Relaxed point defects in Cd5OS4 (I-4m2)

Each is one defect in a periodic cell, named by the atoms that it adds and removes. Nearby atoms may have rearranged, and its site needn't be the most stable one. Unless it was free, the lattice is the bulk crystal's, which may come from another functional.

K in place of one Cd atom (Cd44KO9S36, charge +1), relaxed in r2SCAN:
90
Lattice="12.2781 0 0 0 12.2781 0 6.139 6.139 13.8195" pbc="T T T"
Cd 0.05 4.1 0.039
Cd 4.081 8.137 0.006
Cd 4.109 12.239 0.024
Cd 0.027 0.076 0.059
S 8.114 6.217 1.383
S 8.177 10.273 1.446
S 4.084 2.011 1.498
S 8.152 2.06 1.494
S 4.066 6.081 1.466
S 12.301 6.198 1.461
S 4.135 10.175 1.486
S 12.421 10.236 1.453
S 12.276 2.088 1.557
Cd 10.303 9.938 2.629
Cd 10.18 6.416 2.805
Cd 10.176 2.284 2.947
Cd 6.118 6.118 2.944
Cd 2.06 1.912 3.03
Cd 6.112 2 3.003
Cd 2.05 6.028 2.995
Cd 6.152 10.187 3.002
Cd 2.142 10.186 3.07
S 9.984 4.426 4.27
S 6.058 4.082 4.422
S 14.231 3.987 4.524
S 2.077 8.077 4.463
S 6.169 8.14 4.462
S 10.268 8.339 4.484
S 2.041 12.199 4.505
S 6.285 12.227 4.478
S 10.573 13.224 5.075
Cd 12.025 4.237 5.643
Cd 4.138 12.177 5.821
Cd 4.053 4.057 5.922
Cd 8.094 4.163 5.909
Cd 4.123 8.121 5.935
Cd 8.195 8.215 5.946
Cd 8.33 12.345 5.928
Cd 12.333 8.098 5.972
O 11.063 14.382 6.182
O 4.216 14.26 6.834
O 12.228 6.043 6.891
O 4.078 6.08 6.891
O 8.156 6.183 6.896
O 4.157 10.171 6.883
O 8.26 10.287 6.852
K 12.625 12.436 6.932
O 8.012 14.425 6.858
O 12.373 9.882 7.157
Cd 14.292 6.043 7.76
Cd 6.115 6.147 7.848
Cd 10.189 6.158 7.837
Cd 10.29 10.139 7.819
Cd 6.212 10.255 7.786
Cd 14.456 9.983 7.891
Cd 6.146 14.323 7.924
Cd 9.808 14.404 8.07
Cd 15.142 14.231 8.467
S 6.155 8.215 9.298
S 10.283 12.262 9.265
S 14.382 7.98 9.402
S 10.183 8.151 9.369
S 14.421 12.093 9.439
S 6.163 12.253 9.355
S 14.305 16.332 9.368
S 6.102 16.397 9.368
S 10.217 16.437 9.382
Cd 12.272 8.15 10.766
Cd 8.154 8.17 10.843
Cd 16.435 8.166 10.833
Cd 8.249 12.219 10.803
Cd 12.281 12.235 10.836
Cd 8.151 16.429 10.863
Cd 12.249 16.353 10.864
Cd 16.371 16.459 10.898
Cd 16.488 12.177 10.961
S 8.245 14.306 12.239
S 12.267 6.129 12.318
S 8.196 10.22 12.325
S 12.279 10.182 12.286
S 12.238 14.287 12.281
S 16.398 14.333 12.298
S 8.185 6.158 12.371
S 16.408 6.17 12.397
S 16.398 10.153 12.4
Cd 6.227 14.337 13.731
Cd 14.295 14.379 13.709
Cd 14.309 6.208 13.782
Cd 10.252 10.168 13.804
Cd 14.298 10.242 13.808

K in place of one Cd atom (Cd44KO9S36, charge +2, atomic moments summing to 0.7 μB), loosely relaxed in r2SCAN:
90
Lattice="12.2781 0 0 0 12.2781 0 6.139 6.139 13.8195" pbc="T T T"
Cd 0.041 0.019 0.028
Cd 0.076 4.128 0.015
Cd 4.081 8.162 0.002
Cd 4.125 12.238 0.023
S 4.116 6.095 1.441
S 8.127 6.195 1.394
S 4.123 2.006 1.499
S 8.166 2.05 1.482
S 12.375 2.069 1.492
S 12.297 6.188 1.481
S 4.113 10.188 1.498
S 12.407 10.22 1.469
S 8.165 10.256 1.458
Cd 10.286 9.859 2.624
Cd 10.278 2.344 2.756
Cd 10.166 6.355 2.825
Cd 2.105 6.069 2.931
Cd 2.114 1.886 3.022
Cd 6.141 2.014 3.006
Cd 6.133 6.124 2.956
Cd 6.134 10.16 2.993
Cd 2.127 10.204 3.077
S 10.061 4.329 4.302
S 6.095 4.083 4.433
S 2.032 4.004 4.455
S 2.083 8.08 4.452
S 6.176 8.135 4.479
S 10.257 8.28 4.505
S 6.23 12.222 4.456
S 14.197 12.211 4.534
S 10.256 13.198 4.98
Cd 12.183 4.649 5.463
Cd 4.072 12.184 5.794
Cd 4.077 4.089 5.925
Cd 8.114 4.15 5.913
Cd 4.119 8.134 5.929
Cd 8.187 8.17 5.974
Cd 12.354 8.231 5.957
O 10.868 14.177 6.029
Cd 8.105 12.178 6.103
O 4.201 14.271 6.804
O 8.013 14.35 6.817
O 4.096 6.097 6.895
O 8.182 6.136 6.913
O 12.275 6.201 6.932
O 4.13 10.189 6.871
O 8.222 10.186 6.967
K 12.574 12.53 6.992
O 12.354 10.003 7.142
Cd 14.343 6.111 7.823
Cd 6.129 6.129 7.853
Cd 10.215 6.164 7.851
Cd 14.438 10.041 7.894
Cd 10.292 10.107 7.891
Cd 6.124 10.194 7.874
Cd 6.122 14.331 7.891
Cd 9.713 14.368 8.134
Cd 15.157 14.265 8.463
S 6.156 8.16 9.341
S 6.177 12.262 9.335
S 10.285 12.253 9.284
S 10.246 16.411 9.345
S 10.202 8.122 9.407
S 14.382 8.055 9.42
S 14.423 12.136 9.44
S 6.128 16.375 9.357
S 14.318 16.364 9.363
Cd 12.285 8.141 10.805
Cd 8.239 12.216 10.824
Cd 8.165 8.16 10.862
Cd 16.429 8.162 10.86
Cd 12.297 12.247 10.862
Cd 12.266 16.347 10.859
Cd 8.179 16.425 10.855
Cd 16.391 16.448 10.893
Cd 16.498 12.183 10.957
S 8.243 14.308 12.242
S 12.279 6.112 12.32
S 8.222 10.215 12.324
S 12.283 10.188 12.291
S 12.245 14.299 12.29
S 16.404 14.33 12.299
S 8.209 6.139 12.368
S 16.41 6.155 12.394
S 16.415 10.163 12.403
Cd 6.226 14.325 13.738
Cd 14.305 14.364 13.716
Cd 14.317 6.177 13.782
Cd 10.266 10.167 13.813
Cd 14.305 10.239 13.793

K in place of one Cd atom (Cd44KO9S36, charge -1), relaxed in r2SCAN:
90
Lattice="12.2781 0 0 0 12.2781 0 6.139 6.139 13.8195" pbc="T T T"
Cd 4.098 12.28 0.024
Cd 8.172 12.279 0.024
Cd 12.273 12.274 0.125
S 4.118 6.144 1.447
S 8.16 6.143 1.449
S 4.127 2.081 1.462
S 8.151 2.082 1.462
S 12.28 2.103 1.499
S 12.279 6.146 1.479
S 4.121 10.2 1.464
S 8.149 10.198 1.465
S 12.277 10.174 1.506
Cd 2.073 6.147 2.94
Cd 10.207 6.147 2.94
Cd 2.077 2.044 2.978
Cd 6.138 2.018 3.015
Cd 10.204 2.045 2.974
Cd 6.137 6.139 2.982
Cd 2.075 10.239 2.98
Cd 10.199 10.237 2.976
Cd 6.134 10.252 3.014
S 2.068 4.121 4.435
S 10.22 4.12 4.434
S 2.068 8.165 4.44
S 10.223 8.165 4.44
S 2.103 12.281 4.382
S 10.181 12.278 4.376
S 6.141 4.096 4.476
S 6.142 8.178 4.479
S 6.141 12.273 4.538
Cd 4.084 4.103 5.948
Cd 8.201 4.102 5.943
Cd 12.283 4.184 5.901
Cd 12.285 8.087 5.908
Cd 4.084 8.175 5.95
Cd 8.203 8.176 5.945
Cd 4.029 12.277 5.957
Cd 8.257 12.276 5.952
K 12.279 12.256 6.416
O 4.089 6.139 6.91
O 8.188 6.139 6.904
O 4.084 10.207 6.91
O 8.196 10.208 6.907
O 4.084 14.348 6.904
O 8.192 14.348 6.902
O 12.278 6.134 6.956
O 12.277 14.711 7.133
O 12.28 9.815 7.17
Cd 6.141 6.148 7.842
Cd 6.141 10.229 7.807
Cd 6.139 14.337 7.804
Cd 10.231 6.137 7.866
Cd 14.324 6.137 7.873
Cd 10.222 10.087 7.898
Cd 14.336 10.09 7.898
Cd 10.227 14.454 7.872
Cd 14.328 14.454 7.875
S 10.22 12.278 9.211
S 14.335 12.278 9.214
S 6.134 8.194 9.33
S 6.137 12.285 9.285
S 6.134 16.375 9.324
S 10.162 8.106 9.444
S 14.385 8.11 9.447
S 10.168 16.43 9.427
S 14.377 16.43 9.432
Cd 8.205 12.281 10.742
Cd 12.277 12.284 10.695
Cd 16.352 12.28 10.745
Cd 12.272 8.165 10.813
Cd 12.271 16.396 10.809
Cd 8.118 8.159 10.892
Cd 16.43 8.16 10.892
Cd 8.126 16.403 10.877
Cd 16.423 16.399 10.879
S 12.275 10.267 12.242
S 12.272 14.297 12.243
S 12.273 6.139 12.344
S 8.18 10.268 12.294
S 16.373 10.268 12.297
S 8.179 14.297 12.289
S 16.37 14.295 12.294
S 8.145 6.137 12.404
S 16.402 6.137 12.404
Cd 10.251 10.242 13.764
Cd 14.3 10.243 13.763
Cd 6.139 10.257 13.796
Cd 6.137 14.311 13.79
Cd 10.246 14.323 13.762
Cd 14.299 14.321 13.762

K in place of one Cd atom (Cd44KO9S36, charge +3), relaxed in r2SCAN:
90
Lattice="12.2781 0 0 0 12.2781 0 6.139 6.139 13.8195" pbc="T T T"
Cd 0.034 0.071 0.024
Cd 4.126 4.022 0
Cd 0.076 4.135 0.017
Cd 4.093 8.141 0.005
Cd 4.116 12.228 0.02
S 8.128 6.207 1.39
S 12.415 10.243 1.437
S 8.171 10.259 1.444
S 4.113 1.991 1.506
S 8.171 2.046 1.495
S 12.342 2.092 1.518
S 4.092 6.082 1.464
S 12.304 6.201 1.479
S 4.12 10.175 1.497
Cd 10.301 9.91 2.612
Cd 10.252 2.326 2.837
Cd 10.179 6.399 2.821
Cd 6.138 6.116 2.948
Cd 2.103 1.897 3.027
Cd 6.143 2.008 3.008
Cd 2.081 6.039 2.975
Cd 6.15 10.176 2.988
Cd 2.12 10.187 3.058
S 9.994 4.385 4.28
S 6.068 4.081 4.43
S 14.261 3.985 4.5
S 2.068 8.081 4.46
S 6.163 8.139 4.463
S 10.248 8.333 4.495
S 6.239 12.22 4.469
S 14.228 12.196 4.52
S 10.442 13.256 5.048
Cd 12.083 4.42 5.556
Cd 4.092 12.196 5.813
Cd 4.06 4.068 5.927
Cd 8.09 4.147 5.921
Cd 4.115 8.119 5.92
Cd 12.325 8.137 5.958
Cd 8.176 8.19 5.954
Cd 8.22 12.268 6.005
O 10.959 14.33 6.119
O 4.206 14.259 6.826
O 8.014 14.381 6.844
O 4.078 6.09 6.893
O 12.24 6.114 6.909
O 8.161 6.16 6.903
O 4.13 10.184 6.862
O 8.237 10.243 6.899
K 12.583 12.5 6.987
O 12.354 9.937 7.125
Cd 14.307 6.073 7.797
Cd 6.158 10.229 7.823
Cd 6.111 6.135 7.858
Cd 10.188 6.154 7.853
Cd 14.441 10.012 7.885
Cd 10.276 10.12 7.852
Cd 6.13 14.316 7.916
Cd 9.759 14.384 8.122
Cd 15.146 14.255 8.479
S 6.156 8.193 9.309
S 6.176 12.248 9.347
S 10.289 12.248 9.273
S 14.37 8.024 9.405
S 10.206 8.138 9.383
S 14.427 12.103 9.434
S 6.126 16.381 9.359
S 10.238 16.427 9.372
S 14.317 16.36 9.38
Cd 12.28 8.145 10.805
Cd 8.165 8.169 10.841
Cd 16.431 8.177 10.835
Cd 8.25 12.212 10.816
Cd 12.296 12.228 10.852
Cd 12.262 16.345 10.869
Cd 8.17 16.42 10.865
Cd 16.394 16.454 10.898
Cd 16.495 12.178 10.957
S 8.256 14.301 12.24
S 12.275 6.115 12.322
S 8.223 10.21 12.323
S 12.288 10.179 12.303
S 12.249 14.283 12.286
S 16.414 14.329 12.295
S 8.202 6.153 12.359
S 16.407 6.175 12.383
S 16.415 10.157 12.403
Cd 6.238 14.326 13.728
Cd 14.313 14.367 13.706
Cd 14.318 6.19 13.782
Cd 14.315 10.237 13.809
